Relaxed structures: monolayer MoSSe (Se side down) on RhTe2

The learned potential PET-MAD placed the sheet on the contact. DFT then relaxed the sheet and the contact's outer planes.

The sheet on a slab of the contact (Mo19Rh26S19Se19Te52), relaxed in r2SCAN+rVV10:
135
Lattice="-1.6183 -14.0151 0 11.3283 -8.4091 0 0 0 29.0337" pbc="T T F"
Te 8.341 -20.627 7.11
Te 7.843 -16.746 7.11
Te 4.233 -15.237 7.11
Te 0.622 -13.728 7.11
Te 7.345 -12.865 7.11
Te 3.735 -11.356 7.11
Te 10.457 -10.493 7.11
Te 0.124 -9.846 7.11
Te 6.847 -8.984 7.11
Te 3.237 -7.475 7.11
Te -0.373 -5.965 7.11
Te 6.349 -5.103 7.11
Te 2.739 -3.594 7.11
Rh 6.971 -18.831 8.523
Rh 3.361 -17.321 8.523
Rh 10.083 -16.459 8.523
Rh 6.473 -14.949 8.523
Rh 2.863 -13.44 8.523
Rh 9.585 -12.578 8.523
Rh -0.747 -11.931 8.523
Rh 5.975 -11.068 8.523
Rh 2.365 -9.559 8.523
Rh 9.087 -8.697 8.523
Rh 5.477 -7.187 8.523
Rh 1.867 -5.678 8.523
Rh 1.369 -1.797 8.523
Te 9.212 -18.543 9.885
Te 5.602 -17.034 9.885
Te 1.992 -15.524 9.885
Te 8.714 -14.662 9.885
Te 5.104 -13.153 9.885
Te 1.494 -11.643 9.885
Te 8.216 -10.781 9.885
Te 4.606 -9.272 9.885
Te 0.996 -7.762 9.885
Te 7.718 -6.9 9.885
Te 4.108 -5.39 9.885
Te 0.498 -3.881 9.885
Te 0 0 9.885
Te 7.832 -16.75 12.533
Te 4.232 -15.229 12.54
Te 0.629 -13.731 12.549
Te 7.355 -12.87 12.546
Te 0.13 -9.852 12.523
Te 6.848 -8.978 12.508
Te -0.372 -5.957 12.55
Te 2.736 -3.597 12.517
Te 8.341 -20.618 12.554
Te 3.729 -11.355 12.553
Te 10.448 -10.499 12.554
Te 3.235 -7.478 12.558
Te 6.353 -5.107 12.557
Rh 3.349 -17.312 13.916
Rh 10.079 -16.469 13.902
Rh 6.473 -14.953 13.937
Rh -0.734 -11.92 13.935
Rh 5.99 -11.055 13.908
Rh 2.353 -9.563 13.947
Rh 9.067 -8.692 13.927
Rh 5.487 -7.204 13.937
Rh 1.872 -5.664 13.939
Rh 1.377 -1.814 13.925
Rh 6.975 -18.824 13.956
Rh 2.862 -13.441 13.952
Rh 9.585 -12.579 13.962
Te 11.325 -8.416 15.246
Te 9.229 -18.532 15.309
Te 5.574 -17.032 15.296
Te 1.987 -15.533 15.313
Te 8.724 -14.693 15.294
Te 5.122 -13.127 15.277
Te 1.495 -11.648 15.326
Te 8.207 -10.771 15.312
Te 4.605 -9.292 15.294
Te 0.973 -7.749 15.28
Te 7.719 -6.896 15.316
Te 4.129 -5.389 15.28
Te 0.503 -3.876 15.323
Se 8.143 -19.47 18.721
Se 3.297 -16.664 18.717
Se 6.543 -16.652 18.729
Se 9.769 -16.657 18.714
Se -1.561 -13.853 18.743
Se 1.673 -13.853 18.717
Se 4.91 -13.87 18.735
Se 8.139 -13.845 18.729
Se 0.048 -11.05 18.72
Se 3.298 -11.053 18.714
Se 6.523 -11.054 18.716
Se 9.774 -11.052 18.719
Se 1.687 -8.257 18.733
Se 8.153 -8.261 18.723
Se 4.915 -8.236 18.728
Se 0.055 -5.456 18.718
Se 3.28 -5.449 18.734
Se 6.527 -5.444 18.714
Se 1.679 -2.638 18.718
Mo 6.529 -18.526 20.41
Mo 9.761 -18.527 20.41
Mo 1.679 -15.723 20.409
Mo 4.916 -15.732 20.419
Mo 8.153 -15.718 20.416
Mo 0.057 -12.919 20.418
Mo 3.294 -12.922 20.411
Mo 6.523 -12.921 20.419
Mo 9.767 -12.922 20.41
Mo 1.676 -10.124 20.412
Mo 4.911 -10.113 20.411
Mo 8.149 -10.126 20.411
Mo 0.062 -7.321 20.413
Mo 3.295 -7.315 20.425
Mo 6.536 -7.313 20.412
Mo 9.765 -7.319 20.421
Mo 1.669 -4.51 20.414
Mo 4.907 -4.516 20.412
Mo 0.06 -1.708 20.418
S 8.144 -19.461 21.937
S 3.292 -16.663 21.936
S 6.537 -16.66 21.94
S 9.769 -16.659 21.935
S -1.56 -13.855 21.945
S 1.678 -13.855 21.935
S 4.907 -13.86 21.941
S 8.149 -13.85 21.939
S 3.296 -11.054 21.934
S 6.526 -11.05 21.936
S 9.768 -11.056 21.936
S 0.053 -11.05 21.936
S 1.676 -8.257 21.941
S 8.147 -8.257 21.938
S 4.919 -8.247 21.94
S 0.054 -5.45 21.935
S 3.288 -5.442 21.942
S 6.53 -5.445 21.933
S 1.679 -2.641 21.936
